Relaxed structures: Sc6TeS12

In Sc6TeS12, every Sc atom was replaced by Y, In, La or Lu. Each began in the structure of Sc6TeS12, and the atoms and the lattice relaxed within its symmetry.

Sc6TeS12 (R-3), relaxed in PBEsol (our DFT code):
{"group": "R-3", "cell": {"a": 11.23, "c": 10.563}, "sites": [["S", "18f", 0.0293, 0.8142, 0.3917], ["S", "18f", 0.0748, 0.8522, 0.8793], ["Sc", "18f", 0.0394, 0.774, 0.6307], ["Te", "3a", 0, 0, 0]]}

Sc6TeS12 (R-3), relaxed in HSE06 (our DFT code):
{"group": "R-3", "cell": {"a": 11.266, "c": 10.739}, "sites": [["S", "18f", 0.0286, 0.8109, 0.3939], ["S", "18f", 0.066, 0.8528, 0.8814], ["Sc", "18f", 0.0411, 0.7762, 0.6322], ["Te", "3a", 0, 0, 0]]}

Y6TeS12 (R-3), unstable to distortion according to a learned potential, relaxed in r2SCAN (our DFT code):
{"group": "R-3", "cell": {"a": 11.758, "c": 11.38}, "sites": [["S", "18f", 0.0308, 0.8124, 0.3967], ["S", "18f", 0.0704, 0.8606, 0.8836], ["Te", "3a", 0, 0, 0], ["Y", "18f", 0.0432, 0.7764, 0.6337]]}

Y6TeS12 (R-3), unstable to distortion according to a learned potential, relaxed in HSE06 (our DFT code):
{"group": "R-3", "cell": {"a": 11.706, "c": 11.388}, "sites": [["S", "18f", 0.0312, 0.8116, 0.3973], ["S", "18f", 0.0702, 0.8624, 0.8847], ["Te", "3a", 0, 0, 0], ["Y", "18f", 0.0437, 0.7767, 0.6331]]}

In6TeS12 (R-3), relaxed in r2SCAN (our DFT code) (doubtful: it relaxed to a cell whose proportions differ from the given one's by over 8%):
{"group": "R-3", "cell": {"a": 12.128, "c": 11.089}, "sites": [["In", "18f", 0.0026, 0.5818, 0.2805], ["S", "18f", 0.0059, 0.2448, 0.5968], ["S", "18f", 0.0722, 0.8845, 0.8679], ["Te", "3a", 0, 0, 0]]}

In6TeS12 (R-3), relaxed in HSE06 (our DFT code) (doubtful: it relaxed to a cell whose proportions differ from the given one's by over 8%):
{"group": "R-3", "cell": {"a": 12.175, "c": 11.078}, "sites": [["In", "18f", 0.001, 0.4207, 0.7219], ["S", "18f", 0.009, 0.2499, 0.5965], ["S", "18f", 0.0716, 0.8863, 0.8687], ["Te", "3a", 0, 0, 0]]}

La6TeS12 (R-3), relaxed in r2SCAN (our DFT code):
{"group": "R-3", "cell": {"a": 12.244, "c": 12.007}, "sites": [["La", "18f", 0.0462, 0.7794, 0.6369], ["S", "18f", 0.0344, 0.812, 0.4014], ["S", "18f", 0.0679, 0.8665, 0.887], ["Te", "3a", 0, 0, 0]]}

La6TeS12 (R-3), relaxed in HSE06 (our DFT code):
{"group": "R-3", "cell": {"a": 12.193, "c": 12.013}, "sites": [["La", "18f", 0.0466, 0.78, 0.6359], ["S", "18f", 0.0349, 0.811, 0.402], ["S", "18f", 0.0662, 0.8677, 0.8885], ["Te", "3a", 0, 0, 0]]}

Lu6TeS12 (R-3), relaxed in SOGGA (VASP):
{"group": "R-3", "cell": {"a": 11.447, "c": 10.927}, "sites": [["Lu", "18f", 0.041, 0.7724, 0.6301], ["S", "18f", 0.0302, 0.8155, 0.3927], ["S", "18f", 0.0809, 0.86, 0.8794], ["Te", "3a", 0, 0, 0]]}

Lu6TeS12 (R-3), relaxed in HSE06 (our DFT code):
{"group": "R-3", "cell": {"a": 11.58, "c": 11.177}, "sites": [["Lu", "18f", 0.0428, 0.7765, 0.6329], ["S", "18f", 0.0302, 0.8115, 0.3957], ["S", "18f", 0.0689, 0.8594, 0.8835], ["Te", "3a", 0, 0, 0]]}

Lu6TeS12 (R-3), held on the lattice of Sc6TeS12, relaxed in PBEsol (our DFT code):
{"group": "R-3", "cell": {"a": 11.23, "c": 10.563}, "sites": [["Lu", "18f", 0.0421, 0.7713, 0.6305], ["S", "18f", 0.0304, 0.8198, 0.3889], ["S", "18f", 0.0769, 0.86, 0.8783], ["Te", "3a", 0, 0, 0]]}

Lu6TeS12 (R-3), held on the lattice of Sc6TeS12, relaxed in r2SCAN (our DFT code):
{"group": "R-3", "cell": {"a": 11.308, "c": 10.744}, "sites": [["Lu", "18f", 0.0425, 0.7737, 0.6321], ["S", "18f", 0.03, 0.8169, 0.3912], ["S", "18f", 0.0712, 0.8594, 0.8799], ["Te", "3a", 0, 0, 0]]}

Lu6TeS12 (R-3), held on the lattice of Sc6TeS12, relaxed in HSE06 (our DFT code):
{"group": "R-3", "cell": {"a": 11.264, "c": 10.739}, "sites": [["Lu", "18f", 0.043, 0.7732, 0.6312], ["S", "18f", 0.0303, 0.817, 0.3911], ["S", "18f", 0.0728, 0.8624, 0.8801], ["Te", "3a", 0, 0, 0]]}
